Relaxed surfaces of RbCd2Ag3 (P6/mmm)

Miller indices refer to the conventional cell with roughly a = 6.1 Å, c = 4.5 Å. A slab's termination, or an adsorbate's site, needn't be the most stable one. Unless it was free, the lattice is the bulk crystal's, which may come from another functional.

A (10-10) slab (6 Ag, 4 Cd and 2 Rb atoms), relaxed in r2SCAN with the first 6 atoms held:
12
Lattice="4.4783 0 0 0 6.1278 0 0 0 24.7448" pbc="T T F"
Rb 0 0 6.345
Ag 2.239 3.064 6.903
Cd 0 3.064 8.552
Ag 2.239 1.532 9.353
Ag 2.239 4.596 9.353
Cd 0 0 10.238
Ag 2.239 0 12.045
Rb 0 3.064 12.003
Cd 0 0 14.016
Ag 2.239 1.576 14.543
Ag 2.239 4.552 14.543
Cd 0 3.064 15.29

A (10-10) slab (6 Ag, 4 Cd and 2 Rb atoms), relaxed in r2SCAN with the first 6 atoms held:
12
Lattice="4.4783 0 0 0 6.1278 0 0 0 24.7448" pbc="T T F"
Cd 0 3.064 6.964
Ag 2.239 1.571 7.713
Ag 2.239 4.557 7.713
Cd 0 0 8.254
Ag 2.239 0 10.238
Rb 0 3.064 10.238
Cd 0 0 12.091
Ag 2.239 1.497 12.877
Ag 2.239 4.631 12.877
Cd 0 3.064 13.671
Ag 2.239 3.064 15.315
Rb 0 0 15.912

A (10-10) slab with H2O added as an adsorbate (12 Ag, 8 Cd, 2 H, 1 O and 4 Rb atoms), relaxed in r2SCAN with the first 12 atoms held:
27
Lattice="4.4783 6.1278 0 -4.4783 6.1278 0 0 0 24.7448" pbc="T T F"
Cd 0 3.064 6.964
Cd 0 9.192 6.964
Ag -2.239 4.557 7.713
Ag 2.239 4.557 7.713
Ag -2.239 7.699 7.713
Ag 2.239 7.699 7.713
Cd 0 0 8.254
Cd 0 6.128 8.254
Rb 0 3.064 10.238
Ag -2.239 6.128 10.238
Ag 2.239 6.128 10.238
Rb 0 9.192 10.238
Cd 0.009 6.132 12.063
Cd 4.469 6.132 12.063
Ag -2.239 4.626 12.842
Ag 2.239 4.624 12.893
Ag -2.239 7.621 12.872
Ag 2.239 7.644 12.885
Cd 0.002 3.057 13.713
Cd -0.002 9.185 13.713
Ag -2.239 3.184 15.314
Ag -2.239 9.13 15.32
Rb 0.059 6.105 16.01
Rb 4.419 6.105 16.01
H 2.239 7.969 17.225
O 2.239 7.134 17.765
H 2.239 7.447 18.676

A (10-10) slab with H2O added as an adsorbate (12 Ag, 8 Cd, 2 H, 1 O and 4 Rb atoms), relaxed in r2SCAN with the first 12 atoms held:
27
Lattice="4.4783 6.1278 0 -4.4783 6.1278 0 0 0 24.7448" pbc="T T F"
Cd 0 3.064 6.964
Cd 0 9.192 6.964
Ag -2.239 4.557 7.713
Ag 2.239 4.557 7.713
Ag -2.239 7.699 7.713
Ag 2.239 7.699 7.713
Cd 0 0 8.254
Cd 0 6.128 8.254
Rb 0 3.064 10.238
Ag -2.239 6.128 10.238
Ag 2.239 6.128 10.238
Rb 0 9.192 10.238
Cd 0 6.137 12.072
Cd 0 12.244 12.058
Ag -2.233 4.628 12.88
Ag 2.232 4.629 12.881
Ag -2.25 7.629 12.874
Ag 2.249 7.63 12.873
Cd 0 3.071 13.73
Cd 0 9.193 13.676
Ag -2.222 9.177 15.315
Ag 2.222 9.176 15.314
Rb -0.001 12.212 15.989
Rb -0.002 6.225 16.07
H -0.764 3.525 17.38
H 0.752 3.525 17.387
O -0.008 3.922 17.856

A (10-10) slab with NH3 added as an adsorbate (12 Ag, 8 Cd, 3 H, 1 N and 4 Rb atoms), relaxed in r2SCAN with the first 12 atoms held:
28
Lattice="4.4783 6.1278 0 -4.4783 6.1278 0 0 0 24.7448" pbc="T T F"
Rb 0 0 6.345
Rb 0 6.128 6.345
Ag -2.239 3.064 6.903
Ag 2.239 3.064 6.903
Cd 0 3.064 8.552
Cd 0 9.192 8.552
Ag -2.239 4.596 9.353
Ag 2.239 4.596 9.353
Ag -2.239 7.66 9.353
Ag 2.239 7.66 9.353
Cd 0 0 10.238
Cd 0 6.128 10.238
Rb 0 3.077 12.018
Ag -2.231 6.123 12.039
Ag 2.233 6.124 12.039
Rb 0 9.179 12.014
Cd 0.002 0.01 13.94
Cd 0.003 6.111 14.026
Ag -2.255 4.558 14.575
Ag 2.259 4.556 14.572
Ag -2.247 7.702 14.554
Ag 2.251 7.701 14.556
Cd 0.002 9.167 15.348
Cd 0 3.099 15.378
N 0.091 2.628 17.774
H -0.251 1.681 17.89
H 1.055 2.656 18.084
H -0.459 3.24 18.364

A (10-10) slab with NH3 added as an adsorbate (12 Ag, 8 Cd, 3 H, 1 N and 4 Rb atoms), relaxed in r2SCAN with the first 12 atoms held:
28
Lattice="4.4783 6.1278 0 -4.4783 6.1278 0 0 0 24.7448" pbc="T T F"
Cd 0 3.064 6.964
Cd 0 9.192 6.964
Ag -2.239 4.557 7.713
Ag 2.239 4.557 7.713
Ag -2.239 7.699 7.713
Ag 2.239 7.699 7.713
Cd 0 0 8.254
Cd 0 6.128 8.254
Rb 0 3.064 10.238
Ag -2.239 6.128 10.238
Ag 2.239 6.128 10.238
Rb 0 9.192 10.238
Cd 0 6.137 12.045
Cd 0 12.249 12.074
Ag -2.225 4.627 12.878
Ag 2.225 4.627 12.878
Ag -2.24 7.629 12.885
Ag 2.24 7.629 12.885
Cd 0 3.048 13.735
Cd 0 9.203 13.691
Ag -2.224 9.208 15.328
Ag 2.224 9.208 15.328
Rb 0 6.158 15.91
Rb 0 12.198 16.023
H -0.806 2.474 17.834
H 0.806 2.474 17.834
N 0 1.985 18.224
H 0 2.159 19.224

A (10-10) slab with NH3 added as an adsorbate (12 Ag, 8 Cd, 3 H, 1 N and 4 Rb atoms), relaxed in r2SCAN with the first 12 atoms held:
28
Lattice="4.4783 6.1278 0 -4.4783 6.1278 0 0 0 24.7448" pbc="T T F"
Cd 0 3.064 6.964
Cd 0 9.192 6.964
Ag -2.239 4.557 7.713
Ag 2.239 4.557 7.713
Ag -2.239 7.699 7.713
Ag 2.239 7.699 7.713
Cd 0 0 8.254
Cd 0 6.128 8.254
Rb 0 3.064 10.238
Ag -2.239 6.128 10.238
Ag 2.239 6.128 10.238
Rb 0 9.192 10.238
Cd 0.013 6.126 12.059
Cd 4.466 6.126 12.059
Ag -2.239 7.626 12.843
Ag -2.239 4.636 12.867
Ag 2.239 4.609 12.886
Ag 2.239 7.643 12.892
Cd -0.004 3.071 13.722
Cd 0.004 9.199 13.722
Ag -2.239 3.17 15.336
Ag -2.239 9.041 15.31
Rb 0.132 6.15 15.969
Rb 4.346 6.15 15.969
H 2.239 4.145 17.574
N 2.239 4.989 18.162
H 1.433 4.891 18.774
H 3.045 4.891 18.774
